Relaxed point defects in Ag2SiTe3 (Cmc21)

Each is one defect in a periodic cell, named by the atoms that it adds and removes. Nearby atoms may have rearranged, and its site needn't be the most stable one. Unless it was free, the lattice is the bulk crystal's, which may come from another functional.

One interstitial H atom (Ag16HSi8Te24, charge +1), loosely relaxed in r2SCAN:
49
Lattice="0 7.6879 -7.2161 0 7.6879 7.2161 13.1907 0 0" pbc="T T T"
Te 0.032 6.532 -4.737
Te 4.508 6.204 -4.472
Te 1.814 10.308 -4.508
Te 8.697 6.281 -4.413
Te 11.044 10.108 -4.444
H 3.112 9.332 -3.891
Si 6.625 5.069 -3.778
Si 13.045 8.853 -3.72
Ag 11.098 5.084 -3.582
Ag 2.106 5.064 -3.519
Ag 8.634 8.917 -3.546
Ag 5 8.664 -3.407
Te 13.168 1.206 -1.13
Te 6.623 5.04 -1.131
Te 13.184 8.878 -1.096
Te 6.619 12.736 -1.119
Te 4.517 1.466 -0.847
Te 8.679 1.451 -0.811
Te 2.114 5.332 -0.782
Te 11.106 5.321 -0.832
Te 8.685 9.146 -0.803
Te 4.5 9.192 -0.794
Te 2.104 13.017 -0.785
Te 11.104 13.006 -0.828
Si 6.602 2.658 -0.195
Si 0.002 6.485 -0.155
Si 6.617 10.363 -0.16
Si 13.187 14.197 -0.195
Ag 2.147 2.65 -0.07
Ag 11.05 2.678 0.014
Ag 4.532 6.522 -0.001
Ag 2.075 10.373 0.043
Ag 11.067 10.363 0.029
Ag 4.517 14.207 0.004
Ag 8.715 6.498 0.052
Ag 8.715 14.187 0.055
Te 6.629 2.759 2.451
Te 13.164 6.561 2.497
Te 6.622 10.384 2.492
Te 4.543 6.296 2.749
Te 8.703 6.296 2.8
Te 2.092 10.127 2.792
Te 11.101 10.128 2.776
Si 6.619 5.118 3.448
Si 13.187 8.952 3.433
Ag 11.065 5.069 3.645
Ag 4.493 8.939 3.615
Ag 2.151 5.27 3.692
Ag 8.726 8.932 3.659

One interstitial H atom (Ag16HSi8Te24, charge -1), loosely relaxed in r2SCAN:
49
Lattice="0 7.6879 -7.2161 0 7.6879 7.2161 13.1907 0 0" pbc="T T T"
Te -0.001 6.686 -4.723
Te 11.068 10.135 -4.508
Te 2.117 10.163 -4.476
Te 4.49 6.269 -4.363
Te 8.69 6.283 -4.335
Si 6.59 5.091 -3.744
Si 0.001 9.083 -3.678
Ag 2.01 5.084 -3.621
Ag 11.17 5.077 -3.627
Ag 4.458 8.947 -3.538
Ag 8.74 8.956 -3.494
Te 13.182 8.639 -1.231
Te 0.016 1.232 -1.095
Te 6.58 4.999 -1.084
Te 6.605 12.675 -1.103
Te 2.146 5.271 -0.86
Te 11.031 5.286 -0.866
Te 4.565 1.355 -0.846
Te 8.631 1.36 -0.83
Te 4.448 9.189 -0.781
Te 8.741 9.17 -0.741
Te 2.087 12.984 -0.712
Te 11.098 13.009 -0.731
Si 6.595 2.604 -0.155
Si 6.594 10.289 -0.171
Ag 10.96 2.629 -0.068
Ag 1.84 10.28 -0.051
Ag 11.34 10.305 -0.067
Si 0.003 14.215 -0.123
Ag 2.258 2.628 -0.032
Ag 4.491 6.537 0.062
Ag 8.664 6.505 0.084
Ag 4.515 14.117 0.102
Ag 8.675 14.127 0.131
Si 13.184 5.416 0.383
H 13.184 4.176 1.225
Te 6.604 2.689 2.509
Te 6.594 10.403 2.499
Te 13.179 6.526 2.746
Te 2.07 10.124 2.731
Te 11.113 10.124 2.717
Te 4.502 6.267 2.813
Te 8.684 6.275 2.836
Si 6.592 5.084 3.451
Si 13.185 8.97 3.473
Ag 4.458 8.951 3.605
Ag 8.728 8.958 3.62
Ag 11.031 5.004 3.741
Ag 2.144 5.045 3.759

One interstitial H atom (Ag16HSi8Te24, atomic moments summing to 0.7 μB), loosely relaxed in r2SCAN:
49
Lattice="0 7.6879 -7.2161 0 7.6879 7.2161 13.1907 0 0" pbc="T T T"
Te 13.189 6.67 -4.706
Te 11.061 10.135 -4.502
Te 2.128 10.158 -4.466
Te 4.487 6.267 -4.374
Te 8.689 6.286 -4.346
Si 6.589 5.093 -3.742
Si 0 9.078 -3.693
Ag 2.024 5.067 -3.629
Ag 11.148 5.062 -3.642
Ag 4.475 8.935 -3.545
Ag 8.731 8.949 -3.496
Te 13.183 8.658 -1.219
Te 0.017 1.229 -1.083
Te 6.576 4.995 -1.082
Te 6.606 12.678 -1.095
Te 2.141 5.297 -0.869
Te 11.039 5.32 -0.882
Te 4.55 1.373 -0.838
Te 8.65 1.382 -0.829
Te 4.457 9.181 -0.79
Te 8.731 9.156 -0.745
Te 2.088 12.965 -0.721
Te 11.095 12.995 -0.744
Si 6.594 10.291 -0.154
Si 6.597 2.604 -0.144
Ag 10.976 2.654 -0.057
Ag 11.3 10.296 -0.072
Si 0.003 14.196 -0.113
Ag 2.245 2.649 -0.02
Ag 1.879 10.269 -0.042
Ag 4.492 6.535 0.065
Ag 8.658 6.494 0.082
Ag 4.505 14.125 0.088
Ag 8.682 14.141 0.115
Si 13.185 5.448 0.39
H 13.179 4.181 1.191
Te 6.607 2.693 2.519
Te 6.592 10.402 2.512
Te 2.083 10.111 2.736
Te 11.104 10.114 2.71
Te 4.499 6.262 2.812
Te 8.685 6.277 2.834
Te 13.181 6.52 2.758
Si 6.594 5.087 3.458
Si 13.184 8.981 3.477
Ag 4.467 8.931 3.617
Ag 8.722 8.95 3.624
Ag 11.023 5.008 3.732
Ag 2.149 5.043 3.753
